Relaxed structures from a DFT study of O on N's site at the inversion domain boundary of the type IDB* on (10-10) in GaN (P63mc)

They can include metastable forms and reference structures, such as a clean host or a free molecule. Learned potentials proposed many of the starting structures, and made any amorphous part.

A guest at one site (Ga144N143O, charge +1), relaxed in r2SCAN:
288
Lattice="9.551 0 0 0 10.3685 0 0 0 33.1744" pbc="T T T"
N 0 3.199 0.876
N 3.184 3.199 0.876
N 6.367 3.199 0.878
Ga -0.001 5.152 0.866
Ga 3.184 5.152 0.866
Ga 6.367 5.153 0.867
N 0 8.383 0.877
N 3.184 8.383 0.877
N 6.367 8.384 0.879
Ga 0 10.335 0.866
Ga 3.184 10.335 0.866
Ga 6.367 10.336 0.868
N 1.592 0.606 1.796
N 4.774 0.607 1.799
N 7.961 0.607 1.799
Ga 1.592 2.56 1.78
Ga 4.775 2.561 1.783
Ga 7.959 2.561 1.783
N 1.592 5.789 1.795
N 4.775 5.79 1.796
N 7.959 5.79 1.796
Ga 1.592 7.741 1.78
Ga 4.775 7.743 1.784
Ga 7.959 7.743 1.784
N 1.592 3.198 3.633
N 4.775 3.197 3.636
N 7.96 3.197 3.636
Ga 1.592 5.154 3.623
Ga 4.778 5.153 3.625
Ga 7.957 5.153 3.625
N 1.592 8.379 3.633
N 4.774 8.383 3.638
N 7.961 8.383 3.638
Ga 1.592 10.329 3.616
Ga 4.78 10.335 3.622
Ga 7.955 10.335 3.622
Ga 0.002 2.56 4.53
Ga 3.182 2.56 4.53
Ga 6.367 2.556 4.538
Ga 0.001 7.734 4.533
Ga 3.182 7.734 4.533
Ga 6.367 7.737 4.539
N 0.01 0.607 4.559
N 3.173 0.607 4.559
N 6.367 0.604 4.557
N 0 5.786 4.553
N 3.184 5.786 4.553
N 6.367 5.788 4.552
N 0.001 3.191 6.389
N 3.182 3.191 6.389
N 6.367 3.205 6.386
Ga 3.191 5.155 6.39
Ga 6.367 5.153 6.393
Ga 9.544 5.155 6.39
N 0.01 8.396 6.393
N 3.174 8.396 6.393
N 6.367 8.391 6.388
Ga 3.241 10.313 6.357
Ga 6.367 10.333 6.395
Ga 9.494 10.314 6.357
O 1.592 0.591 7.273
N 4.767 0.598 7.285
N 7.968 0.598 7.285
Ga 4.783 2.583 7.279
Ga 7.952 2.583 7.279
Ga 1.592 2.683 7.292
N 1.592 5.759 7.283
N 4.775 5.776 7.28
N 7.96 5.776 7.28
Ga 1.592 7.74 7.278
Ga 4.779 7.755 7.279
Ga 7.956 7.755 7.279
Ga 4.782 0.659 9.237
Ga 7.953 0.659 9.237
N 1.592 2.62 9.201
N 4.778 2.636 9.219
N 7.957 2.636 9.219
Ga 1.592 5.843 9.237
Ga 4.777 5.839 9.231
Ga 7.958 5.839 9.231
N 1.592 7.822 9.216
N 4.775 7.821 9.219
N 7.959 7.821 9.219
Ga 1.592 0.683 9.303
N 0.001 0.022 10.099
N 3.183 0.022 10.099
N 6.367 0.022 10.113
Ga 3.197 3.268 10.112
Ga 6.367 3.268 10.112
Ga 9.538 3.268 10.112
N 0.002 5.205 10.111
N 3.182 5.205 10.111
N 6.367 5.209 10.113
Ga 3.185 8.438 10.107
Ga 6.367 8.444 10.11
Ga 9.55 8.438 10.107
N 0.003 2.621 11.941
N 3.181 2.621 11.941
N 6.367 2.624 11.946
N 0 7.809 11.945
N 3.183 7.809 11.945
N 6.367 7.808 11.947
Ga 3.186 0.673 11.971
Ga 6.367 0.675 11.965
Ga 9.548 0.673 11.971
Ga 0 5.858 11.965
Ga 3.184 5.858 11.965
Ga 6.367 5.859 11.964
N 1.592 0.029 12.861
N 4.776 0.028 12.862
N 7.959 0.028 12.862
Ga 1.592 3.262 12.874
Ga 4.776 3.261 12.873
Ga 7.959 3.261 12.873
N 1.592 5.214 12.865
N 4.775 5.214 12.865
N 7.96 5.214 12.865
Ga 1.592 8.441 12.873
Ga 4.776 8.441 12.873
Ga 7.958 8.441 12.873
Ga 1.592 0.669 14.715
Ga 4.775 0.669 14.715
Ga 7.959 0.669 14.715
N 1.592 2.621 14.702
N 4.775 2.621 14.702
N 7.96 2.621 14.702
Ga 1.592 5.853 14.716
Ga 4.775 5.853 14.715
Ga 7.959 5.853 14.715
N 1.592 7.806 14.703
N 4.775 7.806 14.703
N 7.959 7.806 14.703
N 0 0.029 15.621
N 3.183 0.029 15.621
N 6.367 0.029 15.62
Ga 0 3.26 15.63
Ga 3.184 3.26 15.63
Ga 6.367 3.26 15.629
N 0 5.213 15.622
N 3.184 5.213 15.622
N 6.367 5.213 15.622
Ga 0 8.444 15.63
Ga 3.184 8.444 15.63
Ga 6.367 8.444 15.63
Ga 0 0.668 17.469
Ga 3.184 0.668 17.469
Ga 6.367 0.668 17.468
N 0 2.621 17.46
N 3.183 2.621 17.46
N 6.367 2.621 17.459
Ga 0 5.852 17.469
Ga 3.184 5.852 17.469
Ga 6.367 5.852 17.469
N 0 7.806 17.461
N 3.184 7.806 17.461
N 6.367 7.806 17.461
N 1.592 0.03 18.379
N 4.775 0.03 18.379
N 7.959 0.03 18.379
Ga 1.592 3.261 18.384
Ga 4.776 3.261 18.384
Ga 7.959 3.261 18.384
N 1.592 5.214 18.38
N 4.776 5.214 18.38
N 7.959 5.214 18.38
Ga 1.592 8.445 18.384
Ga 4.775 8.445 18.384
Ga 7.959 8.445 18.384
Ga 1.592 0.668 20.225
Ga 4.775 0.668 20.225
Ga 7.959 0.668 20.225
N 1.592 2.623 20.218
N 4.775 2.623 20.218
N 7.959 2.623 20.218
Ga 1.592 5.853 20.225
Ga 4.775 5.853 20.225
Ga 7.959 5.853 20.225
N 1.592 7.807 20.218
N 4.775 7.807 20.218
N 7.959 7.807 20.218
N 0 0.032 21.137
N 3.184 0.032 21.137
N 6.367 0.032 21.137
Ga 0 3.267 21.132
Ga 3.184 3.267 21.132
Ga 6.367 3.267 21.132
N 0 5.217 21.138
N 3.184 5.217 21.138
N 6.367 5.217 21.137
Ga 0 8.451 21.133
Ga 3.184 8.451 21.133
Ga 6.367 8.451 21.133
Ga 0 0.672 22.987
Ga 3.184 0.672 22.987
Ga 6.367 0.672 22.987
N 0 2.617 22.972
N 3.184 2.617 22.972
N 6.367 2.617 22.972
Ga 0 5.857 22.987
Ga 3.184 5.857 22.987
Ga 6.367 5.857 22.987
N 0 7.801 22.972
N 3.184 7.801 22.972
N 6.367 7.801 22.972
N 1.592 0.045 23.867
N 4.775 0.045 23.867
N 7.959 0.045 23.867
Ga 1.592 3.248 23.859
Ga 4.775 3.248 23.859
Ga 7.959 3.248 23.859
N 1.592 5.229 23.867
N 4.775 5.229 23.867
N 7.959 5.229 23.867
Ga 1.592 8.432 23.859
Ga 4.775 8.432 23.859
Ga 7.959 8.432 23.859
N 1.592 3.185 25.806
N 4.775 3.185 25.806
N 7.959 3.185 25.806
Ga 1.592 5.166 25.812
Ga 4.775 5.166 25.812
Ga 7.959 5.166 25.812
N 1.592 8.369 25.807
N 4.775 8.369 25.806
N 7.959 8.369 25.806
Ga 1.592 10.35 25.812
Ga 4.775 10.35 25.812
Ga 7.959 10.35 25.812
N 0 0.613 26.702
N 3.184 0.613 26.702
N 6.367 0.613 26.702
Ga 0 2.557 26.684
Ga 3.184 2.557 26.684
Ga 6.367 2.557 26.684
N 0 5.797 26.701
N 3.184 5.797 26.701
N 6.367 5.797 26.701
Ga 0 7.742 26.685
Ga 3.184 7.742 26.685
Ga 6.367 7.742 26.684
N 0 3.197 28.536
N 3.184 3.197 28.536
N 6.367 3.197 28.536
Ga 0 5.147 28.538
Ga 3.184 5.147 28.538
Ga 6.367 5.147 28.538
N 0 8.381 28.536
N 3.184 8.381 28.536
N 6.367 8.381 28.536
Ga 0 10.331 28.539
Ga 3.184 10.331 28.539
Ga 6.367 10.331 28.539
Ga 1.592 2.561 29.446
Ga 4.776 2.561 29.446
Ga 7.959 2.561 29.446
Ga 1.592 7.745 29.446
Ga 4.776 7.745 29.447
Ga 7.959 7.745 29.447
N 1.592 0.606 29.455
N 4.776 0.606 29.456
N 7.959 0.606 29.456
N 1.592 5.791 29.455
N 4.775 5.791 29.455
N 7.959 5.791 29.455
N 1.592 3.199 31.294
N 4.776 3.199 31.294
N 7.959 3.199 31.294
Ga 1.592 5.151 31.287
Ga 4.776 5.152 31.287
Ga 7.959 5.152 31.287
N 1.592 8.383 31.294
N 4.776 8.383 31.294
N 7.959 8.383 31.294
Ga 1.592 10.335 31.287
Ga 4.776 10.336 31.287
Ga 7.959 10.336 31.287
N 0 0.607 32.213
N 3.184 0.607 32.213
N 6.367 0.607 32.215
Ga 0 2.56 32.202
Ga 3.184 2.56 32.202
Ga 6.367 2.561 32.203
N 0 5.791 32.212
N 3.184 5.791 32.212
N 6.367 5.791 32.213
Ga 0 7.744 32.202
Ga 3.184 7.744 32.202
Ga 6.367 7.744 32.204

A guest at one site (Ga144N143O, charge +1), relaxed in r2SCAN:
288
Lattice="9.551 0 0 0 10.3685 0 0 0 33.1744" pbc="T T T"
N 0 3.194 0.879
N 3.184 3.196 0.878
N 6.367 3.196 0.878
Ga 0 5.149 0.865
Ga 3.185 5.15 0.865
Ga 6.366 5.15 0.865
N 0 8.378 0.876
N 3.183 8.379 0.877
N 6.368 8.379 0.877
Ga 0 10.331 0.865
Ga 3.184 10.331 0.865
Ga 6.366 10.331 0.865
N 1.591 0.602 1.797
N 4.775 0.601 1.794
N 7.96 0.602 1.797
Ga 1.595 2.552 1.774
Ga 4.775 2.553 1.781
Ga 7.956 2.552 1.774
N 1.591 5.785 1.796
N 4.775 5.786 1.794
N 7.96 5.784 1.796
Ga 1.592 7.739 1.781
Ga 4.775 7.739 1.783
Ga 7.959 7.739 1.781
N 1.592 3.195 3.642
N 4.775 3.194 3.631
N 7.959 3.195 3.642
Ga 1.6 5.153 3.623
Ga 4.775 5.151 3.624
Ga 7.951 5.153 3.623
N 1.59 8.373 3.633
N 4.775 8.376 3.633
N 7.961 8.373 3.633
Ga 1.599 10.324 3.624
Ga 4.775 10.328 3.623
Ga 7.952 10.324 3.624
Ga 0 2.518 4.452
Ga 3.191 2.541 4.53
Ga 6.36 2.541 4.53
Ga 0 7.737 4.536
Ga 3.185 7.736 4.539
Ga 6.365 7.736 4.539
N 0 0.601 4.558
N 3.183 0.596 4.55
N 6.367 0.596 4.55
N 0 5.768 4.555
N 3.184 5.785 4.551
N 6.367 5.785 4.551
O 0 3.199 6.386
N 3.179 3.208 6.371
N 6.372 3.208 6.371
Ga 0 5.23 6.398
Ga 3.191 5.157 6.392
Ga 6.359 5.157 6.392
N 0 8.377 6.388
N 3.18 8.384 6.387
N 6.37 8.384 6.387
Ga 0 10.322 6.398
Ga 3.187 10.327 6.393
Ga 6.364 10.327 6.393
N 1.585 0.606 7.273
N 4.775 0.595 7.276
N 7.965 0.606 7.273
Ga 1.655 2.557 7.302
Ga 4.775 2.572 7.273
Ga 7.896 2.557 7.302
N 1.591 5.749 7.288
N 7.96 5.749 7.288
N 4.775 5.776 7.282
Ga 1.596 7.757 7.282
Ga 4.775 7.76 7.279
Ga 7.955 7.757 7.282
Ga 1.588 0.652 9.239
Ga 4.775 0.656 9.231
Ga 7.963 0.651 9.239
N 1.585 2.645 9.213
N 4.775 2.641 9.211
N 7.966 2.645 9.213
Ga 1.592 5.842 9.246
Ga 4.775 5.845 9.236
Ga 7.958 5.842 9.246
N 1.592 7.82 9.216
N 4.775 7.825 9.218
N 7.958 7.82 9.216
N 0 0.024 10.113
N 3.182 0.029 10.109
N 6.369 0.029 10.109
Ga 0 3.274 10.119
Ga 3.189 3.271 10.111
Ga 6.362 3.271 10.111
N 0 5.213 10.119
N 3.185 5.212 10.115
N 6.366 5.212 10.115
Ga 0 8.445 10.11
Ga 3.185 8.45 10.11
Ga 6.366 8.45 10.11
N 0 2.627 11.945
N 3.182 2.628 11.943
N 6.368 2.628 11.943
N 0 7.813 11.947
N 3.183 7.813 11.946
N 6.367 7.813 11.946
Ga 0 0.676 11.969
Ga 3.183 0.677 11.965
Ga 6.367 0.678 11.965
Ga 0 5.864 11.972
Ga 3.184 5.864 11.968
Ga 6.366 5.864 11.968
N 1.592 0.034 12.866
N 4.775 0.035 12.864
N 7.958 0.034 12.866
Ga 1.592 3.265 12.875
Ga 4.775 3.264 12.873
Ga 7.958 3.265 12.875
N 1.592 5.218 12.868
N 4.775 5.218 12.867
N 7.958 5.218 12.868
Ga 1.592 8.449 12.874
Ga 4.775 8.449 12.874
Ga 7.958 8.449 12.874
Ga 1.592 0.673 14.715
Ga 4.775 0.673 14.714
Ga 7.959 0.673 14.715
N 1.592 2.626 14.703
N 4.775 2.626 14.702
N 7.959 2.626 14.703
Ga 1.592 5.858 14.717
Ga 4.775 5.858 14.716
Ga 7.959 5.858 14.717
N 1.592 7.81 14.705
N 4.775 7.81 14.704
N 7.959 7.81 14.705
N 0 0.033 15.623
N 3.184 0.033 15.623
N 6.367 0.033 15.623
Ga 0 3.265 15.63
Ga 3.184 3.264 15.63
Ga 6.367 3.264 15.63
N 0 5.218 15.624
N 3.184 5.217 15.624
N 6.367 5.217 15.624
Ga 0 8.449 15.631
Ga 3.184 8.449 15.631
Ga 6.367 8.449 15.631
Ga 0 0.672 17.469
Ga 3.184 0.672 17.469
Ga 6.367 0.672 17.469
N 0 2.625 17.461
N 3.184 2.625 17.461
N 6.367 2.625 17.461
Ga 0 5.857 17.469
Ga 3.184 5.857 17.469
Ga 6.367 5.857 17.469
N 0 7.81 17.462
N 3.183 7.81 17.462
N 6.367 7.81 17.462
N 1.592 0.034 18.38
N 4.775 0.034 18.381
N 7.959 0.034 18.38
Ga 1.592 3.265 18.384
Ga 4.775 3.265 18.384
Ga 7.959 3.265 18.384
N 1.592 5.218 18.381
N 4.775 5.218 18.381
N 7.959 5.218 18.381
Ga 1.592 8.449 18.384
Ga 4.775 8.449 18.384
Ga 7.959 8.449 18.384
Ga 1.592 0.672 20.225
Ga 4.775 0.672 20.225
Ga 7.959 0.672 20.225
N 1.592 2.626 20.219
N 4.775 2.626 20.219
N 7.959 2.626 20.219
Ga 1.592 5.856 20.225
Ga 4.775 5.856 20.225
Ga 7.959 5.856 20.225
N 1.592 7.81 20.219
N 4.775 7.81 20.219
N 7.959 7.81 20.219
N 0 0.036 21.138
N 3.183 0.036 21.138
N 6.367 0.036 21.138
Ga 0 3.27 21.132
Ga 3.183 3.27 21.132
Ga 6.367 3.27 21.132
N 0 5.22 21.139
N 3.183 5.22 21.139
N 6.367 5.22 21.139
Ga 0 8.455 21.132
Ga 3.183 8.455 21.132
Ga 6.367 8.455 21.132
Ga 0 0.675 22.986
Ga 3.183 0.675 22.986
Ga 6.367 0.675 22.986
N 0 2.62 22.972
N 3.183 2.62 22.972
N 6.367 2.62 22.972
Ga 0 5.86 22.986
Ga 3.183 5.86 22.986
Ga 6.367 5.86 22.986
N 0 7.804 22.972
N 3.183 7.804 22.972
N 6.367 7.804 22.972
N 1.592 0.048 23.867
N 4.775 0.048 23.867
N 7.959 0.048 23.867
Ga 1.592 3.251 23.858
Ga 4.775 3.251 23.858
Ga 7.959 3.251 23.858
N 1.592 5.232 23.868
N 4.775 5.232 23.868
N 7.959 5.232 23.868
Ga 1.592 8.435 23.858
Ga 4.775 8.435 23.858
Ga 7.959 8.435 23.858
N 1.592 3.187 25.807
N 4.775 3.187 25.807
N 7.959 3.187 25.807
Ga 1.592 5.168 25.812
Ga 4.775 5.168 25.812
Ga 7.959 5.168 25.812
N 1.592 8.371 25.807
N 4.775 8.371 25.807
N 7.959 8.371 25.807
Ga 1.592 10.352 25.812
Ga 4.775 10.352 25.812
Ga 7.959 10.352 25.812
N 0 0.614 26.702
N 3.183 0.614 26.702
N 6.367 0.614 26.702
Ga 0 2.558 26.683
Ga 3.183 2.558 26.683
Ga 6.367 2.558 26.683
N 0 5.798 26.702
N 3.183 5.798 26.702
N 6.367 5.798 26.702
Ga 0 7.743 26.683
Ga 3.183 7.743 26.683
Ga 6.367 7.743 26.683
N 0 3.197 28.536
N 3.183 3.197 28.537
N 6.367 3.197 28.537
Ga 0 5.146 28.537
Ga 3.183 5.146 28.537
Ga 6.367 5.146 28.537
N 0 8.381 28.536
N 3.184 8.381 28.536
N 6.367 8.381 28.536
Ga 0 10.331 28.537
Ga 3.183 10.331 28.537
Ga 6.367 10.331 28.537
Ga 1.592 2.56 29.445
Ga 4.775 2.56 29.445
Ga 7.959 2.56 29.445
Ga 1.592 7.744 29.445
Ga 4.775 7.744 29.445
Ga 7.959 7.744 29.445
N 1.592 0.606 29.455
N 4.775 0.606 29.455
N 7.959 0.606 29.455
N 1.592 5.79 29.455
N 4.775 5.79 29.455
N 7.959 5.79 29.455
N 1.591 3.197 31.294
N 4.775 3.197 31.295
N 7.959 3.197 31.294
Ga 1.592 5.15 31.285
Ga 7.959 5.15 31.285
Ga 4.775 5.15 31.286
N 1.592 8.381 31.293
N 4.775 8.381 31.294
N 7.959 8.381 31.293
Ga 1.592 10.333 31.286
Ga 4.775 10.334 31.286
Ga 7.959 10.333 31.286
N 0 0.604 32.213
N 3.183 0.604 32.213
N 6.368 0.604 32.213
Ga 0 2.557 32.2
Ga 3.183 2.557 32.2
Ga 6.367 2.557 32.2
N 0 5.788 32.213
N 3.183 5.788 32.212
N 6.367 5.788 32.212
Ga 0 7.741 32.201
Ga 3.183 7.742 32.201
Ga 6.367 7.742 32.201

A guest at one site (Ga144N143O, charge +1), relaxed in r2SCAN:
288
Lattice="9.551 0 0 0 10.3685 0 0 0 33.1744" pbc="T T T"
N 0 3.192 0.874
N 3.183 3.191 0.877
N 6.367 3.191 0.877
Ga 0 5.146 0.864
Ga 3.186 5.146 0.865
Ga 6.365 5.146 0.865
N 0 8.373 0.875
N 3.182 8.377 0.879
N 6.369 8.377 0.879
Ga 0 10.322 0.858
Ga 3.188 10.328 0.862
Ga 6.363 10.328 0.862
N 1.582 0.601 1.801
N 4.775 0.599 1.799
N 7.969 0.601 1.801
Ga 1.591 2.557 1.776
Ga 4.775 2.554 1.785
Ga 7.959 2.557 1.776
N 1.592 5.78 1.796
N 4.775 5.783 1.794
N 7.959 5.78 1.796
Ga 1.591 7.73 1.779
Ga 4.775 7.734 1.786
Ga 7.96 7.73 1.779
N 1.591 3.175 3.632
N 4.775 3.19 3.631
N 7.96 3.175 3.632
Ga 1.597 5.149 3.628
Ga 4.775 5.147 3.628
Ga 7.954 5.149 3.628
N 1.585 8.381 3.636
N 4.775 8.377 3.633
N 7.966 8.381 3.636
Ga 1.657 10.306 3.594
Ga 4.775 10.328 3.629
Ga 7.894 10.306 3.594
O 0 0.6 4.547
Ga 0 2.633 4.544
Ga 3.191 2.555 4.549
Ga 6.36 2.555 4.549
N 3.182 5.78 4.549
N 6.368 5.78 4.549
Ga 0 7.722 4.543
Ga 3.188 7.727 4.548
Ga 6.363 7.727 4.548
N 3.176 0.601 4.557
N 6.375 0.601 4.557
N 0 5.774 4.55
N 0 3.188 6.381
N 3.185 3.202 6.383
N 6.366 3.202 6.383
Ga 0 5.15 6.407
Ga 3.186 5.148 6.403
Ga 6.365 5.148 6.403
N 0 8.389 6.376
N 3.183 8.383 6.383
N 6.367 8.383 6.383
Ga 3.19 10.323 6.408
Ga 6.361 10.323 6.408
Ga 0 10.301 6.492
N 1.593 0.599 7.266
N 4.775 0.594 7.278
N 7.958 0.599 7.266
Ga 1.6 2.582 7.282
Ga 4.775 2.577 7.282
Ga 7.951 2.582 7.282
N 1.59 5.77 7.28
N 4.775 5.775 7.28
N 7.96 5.77 7.28
Ga 1.599 7.748 7.279
Ga 7.952 7.748 7.279
Ga 4.775 7.754 7.281
Ga 1.594 0.665 9.242
Ga 4.775 0.66 9.236
Ga 7.957 0.665 9.242
N 1.592 2.641 9.214
N 4.775 2.64 9.217
N 7.959 2.641 9.214
Ga 1.592 5.843 9.238
Ga 4.775 5.843 9.236
Ga 7.959 5.843 9.238
N 1.591 7.825 9.214
N 4.775 7.825 9.217
N 7.96 7.825 9.214
N 0 0.028 10.106
N 3.183 0.028 10.109
N 6.368 0.028 10.109
Ga 0 3.269 10.11
Ga 3.185 3.269 10.11
Ga 6.366 3.269 10.11
N 0 5.211 10.113
N 3.183 5.212 10.113
N 6.367 5.212 10.113
Ga 0 8.45 10.108
Ga 3.184 8.451 10.107
Ga 6.367 8.451 10.107
N 0 2.628 11.944
N 3.183 2.628 11.945
N 6.368 2.628 11.945
N 0 7.813 11.944
N 3.183 7.813 11.944
N 6.368 7.813 11.944
Ga 0 0.679 11.964
Ga 3.184 0.679 11.964
Ga 6.367 0.679 11.964
Ga 0 5.863 11.965
Ga 3.184 5.864 11.964
Ga 6.367 5.864 11.964
N 1.592 0.035 12.863
N 4.775 0.034 12.863
N 7.959 0.035 12.863
Ga 1.592 3.265 12.871
Ga 4.775 3.265 12.871
Ga 7.959 3.265 12.871
N 1.592 5.219 12.865
N 4.775 5.219 12.865
N 7.959 5.219 12.865
Ga 1.592 8.449 12.871
Ga 4.775 8.449 12.87
Ga 7.959 8.449 12.871
Ga 1.592 0.674 14.712
Ga 4.775 0.674 14.712
Ga 7.959 0.674 14.712
N 1.592 2.626 14.703
N 4.775 2.626 14.703
N 7.959 2.626 14.703
Ga 1.592 5.858 14.713
Ga 4.775 5.858 14.713
Ga 7.959 5.858 14.713
N 1.592 7.811 14.703
N 4.775 7.811 14.702
N 7.959 7.811 14.703
N 0 0.034 15.622
N 3.184 0.034 15.621
N 6.367 0.034 15.621
Ga 0 3.265 15.627
Ga 3.184 3.265 15.627
Ga 6.367 3.265 15.627
N 0 5.218 15.623
N 3.184 5.218 15.622
N 6.367 5.218 15.622
Ga 0 8.449 15.627
Ga 3.184 8.449 15.627
Ga 6.367 8.449 15.627
Ga 0 0.673 17.466
Ga 3.184 0.673 17.465
Ga 6.367 0.673 17.465
N 0 2.626 17.46
N 3.184 2.626 17.46
N 6.367 2.626 17.46
Ga 0 5.857 17.466
Ga 3.184 5.857 17.466
Ga 6.367 5.857 17.466
N 0 7.81 17.46
N 3.184 7.81 17.46
N 6.367 7.81 17.46
N 1.592 0.035 18.379
N 4.775 0.035 18.379
N 7.959 0.034 18.379
Ga 1.592 3.266 18.381
Ga 4.775 3.266 18.381
Ga 7.959 3.266 18.381
N 1.592 5.219 18.38
N 4.775 5.219 18.38
N 7.959 5.219 18.38
Ga 1.592 8.45 18.381
Ga 4.775 8.45 18.381
Ga 7.959 8.45 18.381
Ga 1.592 0.673 20.222
Ga 4.775 0.673 20.221
Ga 7.959 0.673 20.222
N 1.592 2.627 20.218
N 4.775 2.627 20.218
N 7.959 2.627 20.218
Ga 1.592 5.857 20.222
Ga 4.775 5.857 20.222
Ga 7.959 5.857 20.222
N 1.592 7.811 20.218
N 4.775 7.811 20.218
N 7.959 7.811 20.218
N 0 0.037 21.137
N 3.184 0.037 21.137
N 6.367 0.037 21.137
Ga 0 3.271 21.129
Ga 3.184 3.271 21.129
Ga 6.367 3.271 21.129
N 0 5.221 21.138
N 3.184 5.221 21.138
N 6.367 5.221 21.138
Ga 0 8.456 21.129
Ga 3.184 8.456 21.129
Ga 6.367 8.456 21.129
Ga 0 0.676 22.984
Ga 3.184 0.676 22.983
Ga 6.367 0.676 22.983
N 0 2.621 22.971
N 3.184 2.621 22.971
N 6.367 2.621 22.971
Ga 0 5.861 22.983
Ga 3.184 5.861 22.983
Ga 6.367 5.861 22.983
N 0 7.805 22.972
N 3.184 7.805 22.971
N 6.367 7.805 22.971
N 1.592 0.049 23.867
N 4.775 0.049 23.867
N 7.959 0.049 23.867
Ga 1.592 3.252 23.855
Ga 4.775 3.252 23.855
Ga 7.959 3.252 23.855
N 1.592 5.233 23.867
N 4.775 5.233 23.867
N 7.959 5.233 23.867
Ga 1.592 8.436 23.855
Ga 4.775 8.436 23.855
Ga 7.959 8.436 23.855
N 1.592 3.187 25.806
N 4.775 3.187 25.806
N 7.959 3.187 25.806
Ga 1.592 5.168 25.809
Ga 4.775 5.168 25.809
Ga 7.959 5.168 25.809
N 1.592 8.372 25.806
N 4.775 8.372 25.806
N 7.959 8.372 25.806
Ga 1.592 10.353 25.809
Ga 4.775 10.353 25.809
Ga 7.959 10.353 25.809
N 0 0.614 26.702
N 3.184 0.614 26.702
N 6.367 0.614 26.702
Ga 0 2.559 26.68
Ga 3.184 2.559 26.68
Ga 6.367 2.559 26.68
N 0 5.798 26.701
N 3.184 5.798 26.701
N 6.367 5.798 26.701
Ga 0 7.743 26.68
Ga 3.184 7.743 26.681
Ga 6.367 7.743 26.681
N 0 3.196 28.535
N 3.184 3.196 28.535
N 6.367 3.196 28.535
Ga 0 5.146 28.535
Ga 3.184 5.146 28.535
Ga 6.367 5.146 28.535
N 0 8.38 28.536
N 3.184 8.38 28.536
N 6.367 8.38 28.536
Ga 0 10.33 28.535
Ga 3.184 10.33 28.535
Ga 6.367 10.33 28.535
Ga 1.592 2.559 29.442
Ga 4.775 2.559 29.443
Ga 7.959 2.559 29.442
Ga 1.592 7.743 29.442
Ga 4.775 7.743 29.444
Ga 7.959 7.742 29.442
N 1.592 0.605 29.455
N 4.775 0.605 29.457
N 7.959 0.605 29.455
N 1.592 5.789 29.454
N 4.775 5.789 29.455
N 7.959 5.789 29.454
N 1.592 3.194 31.293
N 4.775 3.195 31.294
N 7.959 3.194 31.293
Ga 1.592 5.147 31.283
Ga 4.775 5.148 31.284
Ga 7.959 5.147 31.283
N 1.592 8.379 31.293
N 4.775 8.38 31.295
N 7.959 8.379 31.293
Ga 1.592 10.331 31.283
Ga 4.775 10.332 31.285
Ga 7.959 10.331 31.283
N 0 0.602 32.213
N 3.182 0.603 32.215
N 6.369 0.603 32.215
Ga 0 2.556 32.197
Ga 3.184 2.557 32.199
Ga 6.367 2.557 32.199
N 0 5.785 32.212
N 3.183 5.786 32.212
N 6.368 5.786 32.212
Ga 0 7.737 32.197
Ga 3.183 7.739 32.201
Ga 6.367 7.739 32.201
